Relaxed structures from a DFT study of a Si vacancy near the interface of SiO2 on 4H-SiC(11-20)

They can include metastable forms and reference structures, such as a clean host or a free molecule. Learned potentials proposed many of the starting structures, and made any amorphous part.

A periodic cell (C80H4O57Si105, charge -1, net moment 3 μB), relaxed in r2SCAN:
246
Lattice="10.6618 0 0 0 10.0772 0 0.455 0.5969 26.1351" pbc="T T T"
C 8.085 2.139 0.528
Si 2.782 0.181 0.621
C 2.805 2.105 0.586
C 6.396 9.546 0.62
Si 8.098 0.235 0.721
Si 4.55 5.215 0.728
C 4.527 7.104 0.658
Si 6.321 7.649 0.676
Si 1 2.66 0.778
Si 6.311 2.752 0.78
C 0.912 4.555 0.784
C 6.318 4.624 0.828
Si 9.9 5.376 0.8
C 10.024 7.247 0.751
C 1.063 9.539 0.757
Si 1.149 7.695 0.896
Si 0.105 0.195 2.232
Si 5.425 0.182 2.163
Si 3.678 2.698 2.194
Si 9.003 2.754 2.15
C 3.663 4.58 2.243
C 7.249 7.133 2.235
C 3.651 9.646 2.19
C 8.994 9.683 2.231
C 0.102 2.079 2.267
C 5.443 2.072 2.266
C 9.009 4.644 2.28
Si 1.888 5.188 2.3
Si 7.231 5.25 2.329
Si 3.689 7.74 2.251
Si 9.021 7.795 2.254
C 1.948 7.058 2.379
Si 2.777 0.195 3.749
C 2.777 2.09 3.744
C 8.116 2.111 3.724
C 6.335 9.648 3.71
Si 8.108 0.217 3.766
Si 0.993 2.706 3.807
Si 6.338 2.716 3.801
C 0.998 4.587 3.828
C 6.338 4.614 3.837
Si 4.563 5.23 3.788
Si 9.883 5.235 3.832
C 4.589 7.128 3.757
C 9.858 7.136 3.816
Si 1.003 7.739 3.847
Si 6.345 7.771 3.776
C 1.004 9.63 3.766
Si 0.114 0.184 5.32
Si 5.444 0.178 5.276
C 0.108 2.079 5.331
C 5.458 2.078 5.326
Si 3.682 2.71 5.305
Si 8.988 2.709 5.311
C 3.693 4.609 5.329
C 1.923 7.115 5.35
Si 3.698 7.757 5.295
C 3.668 9.639 5.275
C 8.999 9.64 5.297
C 8.985 4.612 5.35
Si 1.911 5.221 5.352
Si 7.203 5.276 5.396
C 7.108 7.219 5.435
Si 8.963 7.76 5.379
C 6.141 7.897 6.478
Si 2.791 0.175 6.835
C 8.102 2.036 6.843
C 2.791 2.071 6.831
C 4.752 7.21 6.776
C 6.311 9.439 6.769
C 1.016 9.621 6.844
Si 8.094 10.194 6.844
Si 1.012 2.694 6.873
Si 6.354 2.708 6.875
C 1.022 4.581 6.874
C 6.371 4.6 6.904
Si 9.902 5.222 6.885
Si 4.637 5.266 6.854
C 9.908 7.111 6.863
Si 1.018 7.733 6.876
C 5.473 2.025 8.379
C 10.794 2.05 8.406
Si 3.702 2.683 8.365
Si 9.01 2.672 8.393
C 9.039 4.55 8.408
C 3.719 4.588 8.375
Si 1.938 5.205 8.4
Si 7.276 5.307 8.445
C 1.968 7.1 8.371
Si 3.766 7.734 8.352
Si 8.934 7.67 8.43
C 3.686 9.612 8.366
C 9.007 9.599 8.371
Si 5.473 10.182 8.354
Si 10.778 10.229 8.386
Si 6.467 7.656 9.831
C 2.804 2.05 9.896
C 8.13 2.037 9.93
Si 1.028 2.675 9.944
Si 6.359 2.661 9.936
C 1.055 4.561 9.942
Si 4.614 5.199 9.924
Si 9.939 5.184 9.925
C 4.62 7.085 9.885
C 9.956 7.073 9.928
Si 1.056 7.712 9.916
C 1.022 9.605 9.923
C 6.352 9.588 9.902
Si 2.801 10.231 9.909
Si 8.122 10.216 9.905
C 6.374 4.538 9.955
Si 3.687 2.662 11.431
C 7.311 7.064 11.447
Si 3.733 7.694 11.407
C 3.687 9.583 11.447
C 9.018 9.595 11.447
Si 5.455 10.218 11.435
C 5.454 2.037 11.485
C 10.788 2.058 11.51
Si 9.016 2.667 11.459
C 3.714 4.544 11.459
C 9.055 4.549 11.462
Si 1.951 5.194 11.475
Si 7.274 5.175 11.47
C 1.951 7.086 11.455
Si 9.069 7.703 11.45
Si 10.791 10.234 11.466
C 2.749 2.014 12.914
C 4.668 7.014 12.892
Si 6.403 7.712 12.932
C 8.097 2.022 12.996
Si 6.341 2.661 13.035
C 6.394 4.542 13.033
Si 4.616 5.138 12.998
Si 9.965 5.209 12.969
C 9.972 7.091 13.009
Si 1.089 7.721 13.002
C 1.012 9.598 13.007
C 6.319 9.603 12.979
Si 2.779 10.21 12.98
Si 8.097 10.2 12.977
Si 1.032 2.704 13.059
C 1.097 4.601 13.052
Si 3.58 2.572 14.435
Si 8.984 2.709 14.439
Si 3.874 7.657 14.387
C 9.051 4.589 14.484
Si 7.298 5.279 14.501
C 7.275 7.139 14.502
C 2.091 7.185 14.531
Si 9.034 7.68 14.524
C 3.735 9.498 14.474
C 9 9.536 14.465
Si 10.709 10.195 14.506
C 5.366 2.014 14.566
C 10.729 2.015 14.588
C 3.739 4.477 14.59
Si 2.006 5.304 14.597
Si 5.463 10.196 14.568
H 8.506 9.915 15.367
H 2.882 2.065 15.633
O 4.769 7.241 15.734
O 0.976 5.037 15.832
O 6.21 9.444 15.835
O 3.073 9.459 15.805
O 5.486 2.673 15.882
O 6.449 4.99 15.874
Si 10.029 5.295 15.914
O 9.711 6.904 15.861
Si 1.797 8.389 15.949
O 0.573 9.448 15.864
O 8.455 2.321 15.966
O 0.345 2.405 16.004
Si 5.001 4.264 15.984
Si 6.307 7.797 15.963
Si 9.687 2.788 16.94
O 9.615 4.408 17.226
O 1.663 7.599 17.349
O 4.363 4.599 17.424
O 6.938 7.47 17.436
O 9.667 2.053 18.349
Si 1.721 7.794 18.943
Si 7.157 8.113 18.915
Si 4.552 4.286 18.985
O 8.598 8.87 18.983
O 5.852 9.051 19.145
O 3.294 8.049 19.229
O 3.981 2.831 19.31
O 6.118 4.32 19.366
O 0.619 8.917 19.354
O 3.726 10.445 19.629
O 1.392 6.473 19.834
Si 9.309 2.112 19.917
O 3.754 5.344 19.886
Si 4.405 9.027 19.858
Si 9.825 9.208 20.008
O 7.759 2.453 20.173
O 7.185 7.08 20.156
Si 3.295 1.749 20.258
O 1.699 1.975 20.262
O 9.679 0.661 20.478
O 10.166 3.211 20.731
Si 6.868 3.699 20.66
Si 2.467 5.709 20.786
Si 0.987 2.98 21.311
O 7.732 4.868 21.346
O 1.76 4.394 21.386
O 9.72 8.402 21.397
O 4.596 8.65 21.418
Si 7.164 6.354 21.601
O 3.704 1.789 21.818
O 5.79 3.255 21.755
O 3.009 6.617 22.02
O 5.646 6.359 22.177
Si 4.399 7.373 22.392
Si 4.988 2.221 22.681
O 8.095 7.015 22.744
O 0.998 2.317 22.797
Si 8.977 8.366 22.826
O 5.893 0.939 22.991
O 7.984 9.6 23.126
Si 7.186 0.679 23.931
O 8.063 2.05 23.933
O 4.386 7.906 23.912
O 4.521 2.923 24.045
O 10.115 8.294 23.979
O 10.024 3.794 24.051
Si 0.843 3.155 24.172
O 2.211 4.042 24.339
O 7.577 4.586 24.445
Si 8.628 3.326 24.759
Si 3.622 3.689 25.132
Si 3.94 8.371 25.385
Si 10.277 8.998 25.42
O 6.459 10.484 25.38
O 4.304 5.118 25.534
Si 7.75 5.817 25.523
O 7.431 7.441 25.477
O 0.941 9.977 25.53
O 3.848 10.012 25.476
O 9.123 10.135 25.527
O 0.744 2.475 25.641
H 6 2.909 25.748
O 9.361 5.671 25.692
O 2.45 7.767 25.708
H 1.894 5.552 26.051

A periodic cell (C80H4O57Si105, charge -4), relaxed in r2SCAN:
246
Lattice="10.6618 0 0 0 10.0772 0 0.455 0.5969 26.1351" pbc="T T T"
C 8.103 2.118 0.512
Si 2.808 0.152 0.639
C 2.819 2.079 0.582
C 4.553 7.079 0.642
Si 6.349 7.625 0.642
C 6.414 9.524 0.604
Si 8.116 0.208 0.721
Si 4.572 5.191 0.732
C 10.05 7.225 0.726
Si 1.016 2.641 0.794
Si 6.325 2.73 0.78
C 0.927 4.533 0.775
C 6.336 4.599 0.813
Si 9.911 5.355 0.803
C 1.088 9.517 0.755
Si 1.175 7.668 0.894
Si 5.455 0.142 2.185
Si 0.126 0.17 2.241
C 5.462 2.031 2.244
Si 3.703 2.67 2.204
Si 9.016 2.738 2.167
C 3.683 4.551 2.229
C 7.261 7.119 2.155
Si 9.032 7.766 2.248
C 3.678 9.613 2.19
C 9.016 9.661 2.215
C 0.116 2.057 2.264
C 9.022 4.627 2.27
Si 1.913 5.165 2.304
Si 7.242 5.249 2.337
Si 3.733 7.707 2.27
C 1.997 7.033 2.351
C 2.794 2.053 3.73
C 8.134 2.086 3.72
C 6.36 9.611 3.715
Si 2.81 0.159 3.771
Si 8.12 0.186 3.778
Si 1.02 2.685 3.81
Si 6.344 2.69 3.795
C 1.018 4.563 3.816
C 6.344 4.559 3.802
Si 4.589 5.201 3.802
Si 9.904 5.235 3.828
C 4.615 7.093 3.765
C 9.945 7.127 3.753
Si 1.035 7.72 3.818
Si 6.401 7.712 3.815
C 1.034 9.612 3.755
C 7.356 7.021 5.125
Si 5.492 0.143 5.337
Si 0.126 0.156 5.317
C 0.143 2.051 5.325
C 5.456 2.066 5.289
Si 3.703 2.689 5.292
Si 9.029 2.701 5.312
C 3.689 4.559 5.306
C 9.032 4.568 5.333
Si 1.935 5.221 5.347
Si 7.243 5.26 5.347
C 1.903 7.109 5.317
Si 8.975 7.71 5.318
C 3.693 9.607 5.289
C 9.019 9.62 5.293
Si 3.728 7.7 5.36
C 2.808 2.057 6.835
C 8.16 2.07 6.837
C 4.406 7.02 6.844
C 6.355 9.765 6.828
Si 2.815 10.231 6.837
Si 8.077 10.221 6.837
Si 1.037 2.688 6.864
Si 6.358 2.668 6.855
C 1.037 4.575 6.873
C 6.359 4.556 6.867
Si 9.911 5.211 6.862
Si 4.594 5.254 6.856
C 9.919 7.101 6.852
Si 1.027 7.713 6.869
C 1.027 9.61 6.851
Si 3.724 7.697 8.328
Si 5.491 10.214 8.322
C 5.453 2.063 8.419
C 10.803 2.055 8.409
Si 3.701 2.687 8.379
Si 9.025 2.693 8.366
C 3.694 4.556 8.404
C 9.037 4.561 8.393
Si 1.938 5.223 8.398
Si 7.251 5.253 8.386
C 1.903 7.111 8.43
Si 8.975 7.703 8.38
C 3.689 9.604 8.38
C 9.02 9.61 8.381
Si 10.784 10.234 8.383
C 7.352 7.019 8.552
C 2.789 2.047 9.916
C 8.123 2.059 9.924
Si 1.023 2.689 9.938
Si 6.339 2.689 9.925
C 6.357 4.557 9.949
Si 4.597 5.2 9.908
Si 9.913 5.225 9.903
C 4.593 7.087 9.912
C 9.951 7.111 9.949
Si 1.032 7.726 9.936
Si 6.389 7.702 9.858
C 1.019 9.621 9.943
C 6.35 9.608 9.924
Si 2.802 10.229 9.895
Si 8.117 10.234 9.892
C 1.032 4.574 9.951
Si 3.674 2.674 11.425
Si 8.998 2.693 11.441
Si 7.253 5.224 11.44
Si 3.719 7.702 11.412
Si 9.038 7.727 11.442
Si 5.453 10.238 11.434
C 5.444 2.054 11.499
C 10.77 2.078 11.52
C 3.697 4.555 11.473
C 9.032 4.579 11.46
Si 1.934 5.208 11.466
C 1.944 7.1 11.483
C 7.271 7.11 11.495
C 3.683 9.594 11.463
C 9.007 9.619 11.46
Si 10.78 10.253 11.46
C 2.733 2.028 12.924
C 4.652 7.031 12.922
C 8.081 2.043 13.001
Si 6.326 2.685 13.03
C 6.378 4.567 13.035
Si 4.6 5.157 12.992
Si 9.944 5.23 12.956
C 9.954 7.11 13.021
Si 1.072 7.738 13.001
Si 6.387 7.736 12.962
C 1.001 9.615 13.021
C 6.305 9.627 13.005
Si 2.77 10.223 12.976
Si 8.084 10.221 12.973
Si 1.016 2.721 13.051
C 1.078 4.618 13.06
Si 3.562 2.588 14.433
Si 8.968 2.728 14.432
Si 3.857 7.675 14.398
C 9.033 4.609 14.489
Si 7.278 5.299 14.496
C 2.073 7.203 14.547
C 7.26 7.16 14.535
Si 9.02 7.7 14.525
C 3.723 9.517 14.487
C 8.986 9.556 14.473
Si 10.696 10.212 14.504
C 5.35 2.036 14.576
C 10.712 2.032 14.59
C 3.719 4.494 14.599
Si 1.985 5.32 14.591
Si 5.45 10.219 14.573
H 8.492 9.937 15.374
H 2.878 2.088 15.644
O 0.96 5.057 15.842
O 4.748 7.269 15.765
O 3.052 9.484 15.821
O 5.47 2.692 15.9
O 6.432 5.007 15.881
Si 10.012 5.316 15.906
O 9.697 6.925 15.877
Si 1.779 8.41 15.942
O 0.553 9.471 15.88
O 6.188 9.472 15.861
O 8.442 2.344 15.973
O 0.334 2.422 16.014
Si 4.983 4.283 15.973
Si 6.288 7.822 15.969
Si 9.676 2.814 16.933
O 9.605 4.431 17.231
O 4.354 4.615 17.429
O 1.656 7.619 17.352
O 6.92 7.497 17.452
O 9.658 2.08 18.349
Si 1.736 7.803 18.937
Si 7.163 8.137 18.918
Si 4.56 4.281 18.976
O 8.611 8.887 18.988
O 3.317 8.04 19.221
O 5.868 9.089 19.172
O 4.003 2.817 19.299
O 6.126 4.314 19.355
O 0.641 8.929 19.365
O 3.698 10.436 19.619
O 1.409 6.481 19.831
Si 9.316 2.126 19.916
O 3.761 5.325 19.895
Si 4.409 9.034 19.861
Si 9.843 9.219 20.012
O 7.192 7.092 20.145
O 7.765 2.454 20.186
Si 3.305 1.75 20.257
O 1.714 2 20.26
O 9.701 0.675 20.469
O 10.176 3.221 20.731
Si 6.868 3.703 20.66
Si 2.478 5.713 20.79
Si 0.993 2.986 21.324
O 7.738 4.877 21.323
O 1.756 4.409 21.387
O 9.743 8.41 21.392
O 4.592 8.659 21.418
Si 7.178 6.364 21.593
O 5.78 3.271 21.745
O 3.733 1.771 21.806
O 3.024 6.625 22.012
O 5.656 6.372 22.155
Si 4.411 7.384 22.404
Si 5.009 2.216 22.687
O 8.126 7.017 22.712
O 1.017 2.309 22.793
Si 9 8.371 22.832
O 5.941 0.949 22.959
O 7.999 9.601 23.092
Si 7.224 0.685 23.932
O 8.104 2.051 23.9
O 4.403 7.912 23.908
O 4.526 2.906 24.036
O 10.049 3.782 24.033
O 10.146 8.301 23.961
Si 0.864 3.147 24.185
O 2.239 4.021 24.317
O 7.607 4.574 24.418
Si 8.653 3.318 24.773
Si 3.639 3.667 25.154
O 7.424 7.412 25.4
Si 3.962 8.356 25.406
Si 10.3 8.986 25.43
O 6.481 10.494 25.357
O 4.324 5.099 25.517
Si 7.76 5.797 25.521
O 0.953 9.976 25.524
O 3.872 9.997 25.472
O 9.131 10.117 25.499
O 0.762 2.463 25.637
H 6.028 2.904 25.729
O 9.374 5.651 25.68
O 2.462 7.759 25.677
H 1.913 5.532 26.046

A periodic cell (C80H4O57Si105, charge -3, net moment 1 μB), relaxed in r2SCAN:
246
Lattice="10.6618 0 0 0 10.0772 0 0.455 0.5969 26.1351" pbc="T T T"
C 8.104 2.118 0.513
Si 2.808 0.156 0.632
C 2.82 2.081 0.581
C 4.556 7.081 0.642
Si 6.352 7.627 0.639
C 6.415 9.525 0.603
Si 8.118 0.209 0.719
Si 4.575 5.192 0.726
C 10.053 7.225 0.729
Si 1.017 2.64 0.787
Si 6.328 2.73 0.774
C 0.929 4.534 0.775
C 6.338 4.6 0.81
Si 9.914 5.356 0.799
C 1.089 9.517 0.755
Si 1.177 7.67 0.892
Si 5.456 0.145 2.177
Si 0.126 0.17 2.236
C 5.462 2.033 2.242
Si 3.704 2.671 2.195
Si 9.017 2.737 2.16
C 3.684 4.553 2.231
C 7.266 7.119 2.159
Si 9.04 7.767 2.245
C 3.678 9.617 2.188
C 9.017 9.66 2.218
C 0.118 2.057 2.263
C 9.024 4.627 2.27
Si 1.914 5.165 2.299
Si 7.244 5.247 2.328
Si 3.733 7.711 2.256
C 1.997 7.034 2.355
C 2.794 2.059 3.73
C 8.133 2.087 3.718
C 6.359 9.613 3.714
Si 2.807 0.167 3.759
Si 8.121 0.187 3.773
Si 1.016 2.683 3.806
Si 6.345 2.689 3.788
C 1.019 4.563 3.816
C 6.344 4.561 3.8
Si 4.59 5.201 3.793
Si 9.904 5.231 3.825
C 4.62 7.097 3.758
C 9.947 7.125 3.765
Si 1.042 7.721 3.819
Si 6.409 7.716 3.801
C 1.034 9.611 3.759
C 7.337 7.026 5.138
Si 0.121 0.157 5.315
Si 5.492 0.151 5.327
C 0.139 2.05 5.325
C 5.455 2.07 5.289
Si 3.7 2.685 5.289
Si 9.023 2.697 5.308
C 3.689 4.566 5.311
C 9.029 4.566 5.333
Si 1.926 5.21 5.344
Si 7.246 5.258 5.335
C 1.924 7.103 5.335
Si 3.727 7.733 5.304
Si 8.971 7.711 5.319
C 3.692 9.617 5.285
C 9.013 9.618 5.294
Si 2.808 0.158 6.837
C 2.806 2.058 6.834
C 8.151 2.065 6.836
C 4.405 7.027 6.843
C 6.337 9.754 6.828
Si 8.071 10.215 6.837
Si 1.03 2.684 6.864
Si 6.356 2.662 6.854
C 1.032 4.573 6.873
C 6.367 4.559 6.866
Si 4.61 5.199 6.855
Si 9.906 5.209 6.861
C 9.918 7.1 6.851
Si 1.022 7.719 6.868
C 1.024 9.61 6.85
Si 5.49 10.223 8.331
C 5.452 2.068 8.419
C 10.799 2.055 8.409
Si 3.697 2.683 8.38
Si 9.02 2.69 8.369
C 3.692 4.564 8.399
C 9.034 4.561 8.392
Si 1.928 5.212 8.401
Si 7.252 5.25 8.397
C 1.919 7.106 8.414
Si 3.718 7.73 8.381
Si 8.97 7.705 8.378
C 3.688 9.614 8.383
C 9.013 9.609 8.38
Si 10.779 10.235 8.384
C 7.332 7.023 8.539
C 2.788 2.053 9.915
C 8.121 2.06 9.925
Si 1.018 2.688 9.942
Si 6.339 2.689 9.931
C 1.032 4.575 9.949
C 6.356 4.56 9.95
Si 4.597 5.201 9.917
Si 9.912 5.222 9.906
C 4.597 7.092 9.918
C 9.951 7.109 9.938
Si 1.035 7.727 9.936
Si 6.395 7.707 9.873
C 1.018 9.621 9.94
C 6.348 9.611 9.925
Si 2.798 10.238 9.906
Si 8.117 10.236 9.898
Si 3.674 2.676 11.431
Si 8.998 2.693 11.446
Si 7.254 5.223 11.449
Si 3.716 7.707 11.426
Si 9.044 7.728 11.445
Si 5.452 10.241 11.441
C 5.444 2.057 11.498
C 10.771 2.079 11.519
C 3.697 4.558 11.472
C 9.033 4.58 11.459
Si 1.933 5.209 11.471
C 1.942 7.102 11.479
C 7.274 7.111 11.492
C 3.682 9.598 11.464
C 9.008 9.62 11.459
Si 10.78 10.254 11.465
C 2.733 2.031 12.925
C 4.653 7.033 12.921
C 8.082 2.045 13
Si 6.328 2.686 13.035
C 6.379 4.569 13.034
Si 4.601 5.158 12.998
Si 9.945 5.231 12.961
C 9.955 7.112 13.018
Si 1.073 7.74 13.006
Si 6.389 7.738 12.966
C 1 9.617 13.02
C 6.305 9.629 13.004
Si 2.769 10.227 12.984
Si 8.084 10.222 12.977
Si 1.016 2.722 13.055
C 1.079 4.62 13.059
Si 3.564 2.59 14.438
Si 8.969 2.73 14.435
Si 3.858 7.677 14.403
C 9.034 4.61 14.488
Si 7.28 5.301 14.5
C 2.074 7.205 14.545
C 7.261 7.161 14.534
Si 9.021 7.701 14.528
C 3.723 9.519 14.489
C 8.987 9.557 14.473
Si 10.696 10.214 14.508
C 5.352 2.038 14.576
C 10.713 2.034 14.591
C 3.721 4.496 14.598
Si 1.987 5.323 14.595
Si 5.451 10.22 14.578
H 8.493 9.937 15.374
H 2.875 2.087 15.643
O 0.961 5.056 15.84
O 4.751 7.267 15.762
O 3.054 9.482 15.821
O 5.468 2.693 15.899
O 6.433 5.007 15.879
Si 10.014 5.316 15.91
O 9.7 6.926 15.873
Si 1.779 8.41 15.949
O 0.555 9.47 15.878
O 6.191 9.471 15.859
O 8.442 2.344 15.972
O 0.333 2.424 16.011
Si 4.984 4.284 15.98
Si 6.291 7.822 15.975
Si 9.676 2.812 16.937
O 9.604 4.43 17.23
O 4.353 4.616 17.43
O 1.656 7.615 17.352
O 6.925 7.494 17.451
O 9.658 2.076 18.349
Si 1.737 7.799 18.941
Si 7.165 8.135 18.921
Si 4.559 4.28 18.98
O 8.612 8.884 18.986
O 3.318 8.037 19.218
O 5.868 9.084 19.168
O 4.002 2.815 19.296
O 6.127 4.313 19.353
O 0.642 8.927 19.364
O 3.7 10.434 19.618
O 1.409 6.478 19.833
Si 9.315 2.122 19.919
O 3.761 5.323 19.899
Si 4.41 9.031 19.859
Si 9.844 9.216 20.01
O 7.195 7.09 20.148
O 7.763 2.45 20.184
Si 3.303 1.748 20.254
O 1.712 1.998 20.256
O 9.7 0.672 20.471
O 10.174 3.218 20.733
Si 6.869 3.7 20.658
Si 2.477 5.71 20.793
Si 0.993 2.984 21.32
O 7.739 4.873 21.325
O 1.755 4.406 21.392
O 9.742 8.406 21.391
O 4.594 8.656 21.416
Si 7.179 6.36 21.593
O 5.781 3.269 21.745
O 3.729 1.773 21.805
O 3.024 6.622 22.016
O 5.659 6.368 22.159
Si 4.413 7.379 22.399
Si 5.007 2.215 22.681
O 8.126 7.011 22.718
O 1.016 2.306 22.792
Si 8.999 8.365 22.828
O 5.935 0.946 22.961
O 7.998 9.595 23.1
Si 7.219 0.681 23.926
O 8.102 2.045 23.904
O 4.407 7.908 23.907
O 4.529 2.904 24.037
O 10.049 3.782 24.037
O 10.145 8.295 23.962
Si 0.864 3.144 24.179
O 2.237 4.021 24.322
O 7.606 4.571 24.42
Si 8.653 3.315 24.766
Si 3.64 3.668 25.145
O 7.427 7.413 25.406
Si 3.964 8.356 25.398
Si 10.303 8.983 25.424
O 6.481 10.492 25.359
O 4.323 5.099 25.52
Si 7.762 5.797 25.514
O 0.959 9.971 25.524
O 3.874 9.997 25.472
O 9.137 10.115 25.505
O 0.762 2.46 25.636
H 6.027 2.901 25.728
O 9.376 5.654 25.68
O 2.468 7.755 25.684
H 1.913 5.531 26.045

A periodic cell (C80H4O57Si105, charge -2), relaxed in r2SCAN:
246
Lattice="10.6618 0 0 0 10.0772 0 0.455 0.5969 26.1351" pbc="T T T"
C 8.115 2.13 0.514
Si 2.818 0.167 0.627
C 2.832 2.093 0.583
C 6.428 9.537 0.605
Si 8.13 0.223 0.714
Si 4.586 5.204 0.729
C 4.568 7.093 0.655
C 10.065 7.236 0.733
Si 6.361 7.639 0.656
Si 1.029 2.651 0.782
Si 6.34 2.742 0.771
C 0.944 4.546 0.779
C 6.351 4.612 0.816
Si 9.93 5.367 0.796
C 1.099 9.528 0.752
Si 1.19 7.681 0.893
Si 9.029 2.747 2.149
Si 0.136 0.183 2.229
Si 5.463 0.163 2.164
C 5.472 2.052 2.245
Si 3.711 2.685 2.194
C 3.699 4.567 2.24
C 7.28 7.13 2.192
Si 9.057 7.781 2.242
C 3.688 9.631 2.19
C 9.026 9.672 2.218
C 0.128 2.069 2.261
C 9.037 4.638 2.27
Si 1.926 5.177 2.299
Si 7.258 5.252 2.325
Si 3.745 7.725 2.266
C 2.009 7.047 2.362
C 2.801 2.071 3.732
C 8.141 2.099 3.715
C 6.366 9.633 3.707
Si 2.811 0.178 3.753
Si 8.133 0.202 3.761
Si 1.024 2.694 3.801
Si 6.357 2.705 3.784
C 1.029 4.574 3.819
C 6.362 4.586 3.813
Si 4.597 5.217 3.8
Si 9.92 5.234 3.82
C 4.632 7.115 3.781
C 9.959 7.131 3.766
Si 1.06 7.732 3.822
Si 6.407 7.747 3.803
C 1.041 9.622 3.755
C 7.371 7.064 5.17
Si 0.138 0.17 5.308
Si 5.473 0.173 5.285
C 0.142 2.062 5.322
C 5.457 2.083 5.285
Si 3.696 2.701 5.29
Si 9.027 2.7 5.299
C 3.697 4.582 5.32
C 9.034 4.577 5.333
Si 1.933 5.221 5.348
C 1.931 7.112 5.34
Si 3.743 7.738 5.344
Si 9.026 7.733 5.314
C 3.69 9.627 5.283
C 9.03 9.63 5.285
Si 7.259 5.257 5.356
Si 2.805 0.165 6.834
C 2.803 2.062 6.831
C 8.14 2.063 6.828
Si 6.35 2.672 6.844
C 9.931 7.1 6.849
C 1.025 9.613 6.847
C 6.332 9.766 6.792
Si 8.096 10.216 6.818
Si 1.029 2.688 6.863
C 1.035 4.575 6.874
C 6.358 4.567 6.865
Si 4.597 5.24 6.875
Si 9.916 5.207 6.862
C 4.431 7.058 6.877
Si 1.037 7.721 6.873
Si 5.462 10.209 8.332
C 10.793 2.05 8.404
C 5.452 2.054 8.398
Si 3.688 2.68 8.377
Si 9.016 2.677 8.37
C 3.69 4.559 8.403
C 9.032 4.551 8.389
Si 1.924 5.21 8.408
Si 7.249 5.206 8.398
C 1.9 7.103 8.427
Si 3.696 7.716 8.375
Si 8.991 7.704 8.363
C 3.673 9.608 8.381
C 9.004 9.601 8.368
Si 10.779 10.232 8.381
C 7.329 6.998 8.526
C 2.781 2.046 9.91
C 8.114 2.047 9.919
Si 1.01 2.68 9.944
Si 6.333 2.67 9.928
C 6.348 4.545 9.944
C 1.024 4.566 9.949
Si 4.583 5.19 9.924
Si 9.907 5.204 9.912
C 4.577 7.08 9.919
C 9.924 7.095 9.932
Si 1.017 7.72 9.939
Si 6.357 7.699 9.875
C 1.003 9.613 9.936
C 6.336 9.596 9.906
Si 2.784 10.231 9.908
Si 8.109 10.224 9.895
Si 3.662 2.665 11.432
Si 8.991 2.679 11.449
Si 3.697 7.696 11.43
Si 9.03 7.717 11.447
Si 5.436 10.229 11.438
C 5.435 2.044 11.487
C 10.762 2.068 11.516
C 3.687 4.547 11.473
C 9.023 4.566 11.457
Si 1.922 5.198 11.476
Si 7.244 5.2 11.453
C 1.922 7.091 11.477
C 7.26 7.094 11.467
C 3.667 9.588 11.46
C 8.994 9.607 11.452
Si 10.768 10.245 11.466
C 2.724 2.02 12.922
C 4.637 7.022 12.919
C 8.072 2.033 12.997
Si 6.318 2.673 13.033
C 6.368 4.556 13.029
Si 4.588 5.146 13.004
Si 9.936 5.219 12.964
C 9.94 7.1 13.011
Si 1.059 7.73 13.01
Si 6.371 7.725 12.957
C 0.987 9.607 13.016
C 6.293 9.616 12.992
Si 2.756 10.217 12.985
Si 8.072 10.211 12.976
Si 1.006 2.711 13.058
C 1.068 4.609 13.059
Si 3.554 2.58 14.44
Si 8.959 2.718 14.438
Si 3.846 7.667 14.406
C 9.024 4.598 14.484
Si 7.271 5.288 14.498
C 7.248 7.149 14.517
C 2.061 7.195 14.545
Si 9.008 7.69 14.525
C 3.71 9.509 14.486
C 8.975 9.546 14.468
Si 10.684 10.204 14.509
C 5.342 2.027 14.57
C 10.704 2.023 14.59
C 3.711 4.485 14.6
Si 1.977 5.312 14.6
Si 5.438 10.209 14.575
H 8.479 9.925 15.369
H 2.864 2.072 15.642
O 0.948 5.046 15.839
O 4.743 7.257 15.758
O 3.043 9.472 15.817
O 6.185 9.459 15.846
O 5.463 2.683 15.889
O 6.424 4.998 15.874
Si 10.001 5.304 15.912
O 9.687 6.915 15.864
O 0.543 9.458 15.875
O 8.434 2.33 15.97
O 0.324 2.416 16.005
Si 4.976 4.274 15.985
Si 6.283 7.811 15.973
Si 1.769 8.399 15.956
Si 9.668 2.799 16.939
O 9.588 4.418 17.227
O 4.349 4.608 17.432
O 6.928 7.485 17.441
O 1.649 7.605 17.355
O 9.661 2.065 18.349
Si 1.733 7.8 18.947
Si 7.166 8.127 18.917
Si 4.558 4.285 18.987
O 8.612 8.877 18.979
O 3.313 8.045 19.215
O 5.865 9.071 19.157
O 4 2.822 19.306
O 6.126 4.322 19.356
O 0.638 8.929 19.359
O 3.716 10.439 19.624
O 1.407 6.484 19.844
Si 9.314 2.118 19.92
O 3.76 5.335 19.898
Si 4.412 9.03 19.858
Si 9.839 9.214 20.007
O 7.198 7.088 20.149
O 7.764 2.454 20.177
Si 3.307 1.748 20.26
O 1.714 1.989 20.261
O 9.69 0.667 20.474
O 10.175 3.213 20.734
Si 6.873 3.705 20.656
Si 2.477 5.713 20.798
Si 0.996 2.983 21.319
O 7.745 4.874 21.329
O 1.759 4.403 21.393
O 9.739 8.401 21.389
O 4.599 8.652 21.416
Si 7.183 6.36 21.596
O 5.79 3.269 21.747
O 3.728 1.779 21.815
O 3.027 6.619 22.026
O 5.663 6.364 22.164
Si 4.418 7.377 22.4
Si 5.011 2.22 22.681
O 8.123 7.015 22.729
O 1.021 2.309 22.795
Si 9.003 8.366 22.826
O 5.934 0.947 22.969
O 8.009 9.599 23.109
Si 7.221 0.684 23.923
O 8.103 2.05 23.912
O 4.421 7.908 23.912
O 4.543 2.913 24.042
O 10.057 3.791 24.041
O 10.15 8.296 23.964
Si 0.873 3.15 24.176
O 2.244 4.031 24.328
O 7.613 4.581 24.428
Si 8.661 3.323 24.759
Si 3.651 3.679 25.14
O 7.453 7.429 25.437
Si 3.978 8.364 25.396
Si 10.315 8.991 25.417
O 6.492 10.491 25.364
O 4.333 5.11 25.529
Si 7.779 5.808 25.515
O 0.975 9.975 25.522
O 3.886 10.004 25.476
O 9.154 10.125 25.511
O 0.772 2.469 25.638
H 6.035 2.91 25.73
O 9.391 5.663 25.682
O 2.484 7.761 25.694
H 1.927 5.542 26.047
